Relaxed surfaces of ZnCd4S5 (I-4m2)

Miller indices refer to the conventional cell with roughly a = 4.1 Å, c = 28.9 Å. A slab's termination, or an adsorbate's site, needn't be the most stable one. Unless it was free, the lattice is the bulk crystal's, which may come from another functional.

A (1 1 10) slab (24 Cd, 30 S and 6 Zn atoms), relaxed in r2SCAN+rVV10:
60
Lattice="5.725 0 0 0 20.388 0 0 0 24.8993" pbc="T T F"
S 4.301 6.056 7.032
S 4.275 10.266 7.001
S 4.466 1.806 7.233
S 4.252 14.459 7.17
S 4.151 18.529 7.527
Cd 5.408 8.173 7.632
Cd 5.451 4.001 7.739
Cd 5.389 12.344 7.695
Cd 5.413 16.471 7.965
Zn 5.424 20.32 8.048
Cd 2.941 10.286 9.131
Cd 2.953 1.93 9.231
Cd 2.978 6.125 9.168
S 1.522 8.198 9.311
Cd 2.945 14.443 9.316
S 1.566 4.041 9.414
S 1.503 12.362 9.373
Zn 2.912 18.37 9.468
S 1.496 20.257 9.458
S 1.492 16.494 9.664
S 4.384 6.175 11.315
S 4.363 10.334 11.274
S 4.359 2.032 11.397
Cd 0.094 8.26 11.425
S 4.364 18.25 11.369
Cd 0.105 4.096 11.507
Cd 0.064 12.422 11.475
S 4.331 14.495 11.485
Zn 0.053 16.36 11.549
Cd 0.065 20.344 11.569
Cd 2.927 10.385 13.33
Cd 2.968 6.244 13.392
Zn 2.916 14.368 13.35
S 1.468 16.234 13.415
Cd 2.926 18.307 13.424
Cd 2.957 2.081 13.474
S 1.497 8.308 13.502
S 1.501 12.478 13.531
S 1.501 0.007 13.626
S 1.521 4.165 13.584
S 4.355 14.234 15.235
S 4.359 10.471 15.441
Zn 0.05 12.358 15.431
S 4.429 6.3 15.486
S 4.365 18.367 15.526
S 4.384 2.142 15.588
Cd 0.082 16.286 15.584
Cd 0.115 4.215 15.731
Cd 0.091 8.41 15.669
Cd 0.078 0.054 15.768
Zn 2.561 10.409 16.851
Cd 2.551 14.258 16.935
Cd 2.589 6.339 17.161
Cd 2.527 18.384 17.204
Cd 2.545 2.167 17.267
S 1.289 12.2 17.373
S 1.604 8.534 17.667
S 1.389 16.27 17.729
S 1.412 0.074 17.899
S 1.439 4.284 17.867

A (100) slab (24 Cd, 30 S and 6 Zn atoms), relaxed in r2SCAN+rVV10:
60
Lattice="4.0482 0 0 0 29.0392 0 0 0 24.5005" pbc="T T F"
S 0 4.266 6.91
S 0 21.756 6.939
S 0 10.373 6.994
S 0 15.604 7.111
S 0 27.893 7.142
Cd 2.024 3.043 7.577
Cd 2.024 9.138 7.638
Cd 2.024 20.547 7.621
Cd 2.024 26.634 7.689
Zn 2.024 14.735 7.773
Cd 0 5.693 8.963
Cd 0 23.178 9.003
Cd 0 11.674 9.131
Cd 0 17.138 9.107
S 2.024 1.206 9.246
S 2.024 7.209 9.198
S 2.024 18.66 9.236
S 2.024 24.689 9.222
Zn 0 29.005 9.161
S 2.024 13.167 9.439
S 0 4.26 11.117
S 0 21.693 11.116
S 0 10.145 11.201
S 0 27.723 11.163
Cd 2.024 2.745 11.272
Cd 2.024 8.619 11.331
S 0 15.717 11.252
Cd 2.024 20.177 11.303
Cd 2.024 26.185 11.303
Zn 2.024 14.479 11.389
Zn 0 28.998 13.112
S 2.024 1.198 13.248
Cd 0 5.658 13.198
Cd 0 11.666 13.197
Cd 0 17.265 13.228
Cd 0 23.139 13.169
S 2.024 13.203 13.337
S 2.024 24.664 13.3
S 2.024 7.174 13.385
S 2.024 18.78 13.383
S 0 27.687 15.062
S 0 4.14 15.264
S 0 10.169 15.278
Zn 2.024 14.486 15.339
S 0 15.725 15.255
S 0 21.728 15.303
Cd 2.024 2.618 15.394
Cd 2.024 26.194 15.369
Cd 2.024 8.659 15.497
Cd 2.024 20.213 15.537
Zn 0 0.216 16.727
Cd 0 12.114 16.811
Cd 0 6.028 16.88
Cd 0 17.562 16.923
Cd 0 23.658 16.863
S 2.024 1.084 17.389
S 2.024 13.374 17.358
S 2.024 24.893 17.506
S 2.024 7.236 17.562
S 2.024 18.785 17.591

A (101) slab (12 Cd, 15 S and 3 Zn atoms), relaxed in r2SCAN+rVV10 with the first 10 atoms held:
30
Lattice="4.0482 0 0 -2.0241 14.66 0 0 0 25.7827" pbc="T T F"
Cd 0 5.136 11.199
S 2.024 6.631 11.408
Cd 0 11.116 12.033
S 2.024 12.614 12.242
Cd 2.024 1.867 12.787
S 0 3.362 12.996
Cd 2.024 7.847 13.621
S 0 9.342 13.829
Zn 2.024 13.542 14.415
S 2.024 0.09 14.583
S 2.024 7.447 7.181
Cd 0 6.185 7.617
S 2.024 13.298 8.183
Cd 0 11.963 8.511
S 0 3.981 8.803
Cd 2.024 2.625 9.244
Cd 2.024 8.381 9.56
S 0 9.864 9.801
Zn 2.024 14.016 10.389
S 2.024 0.613 10.56
S 2.024 5.998 15.333
Cd 0 4.428 15.407
S 2.024 11.944 16.085
Cd 0 10.451 16.197
Cd 2.024 1.379 16.951
S 0 2.806 17.203
Cd 2.024 7.613 17.223
Zn 2.024 13.375 17.91
S 0 8.751 18.018
S 0 14.11 18.627
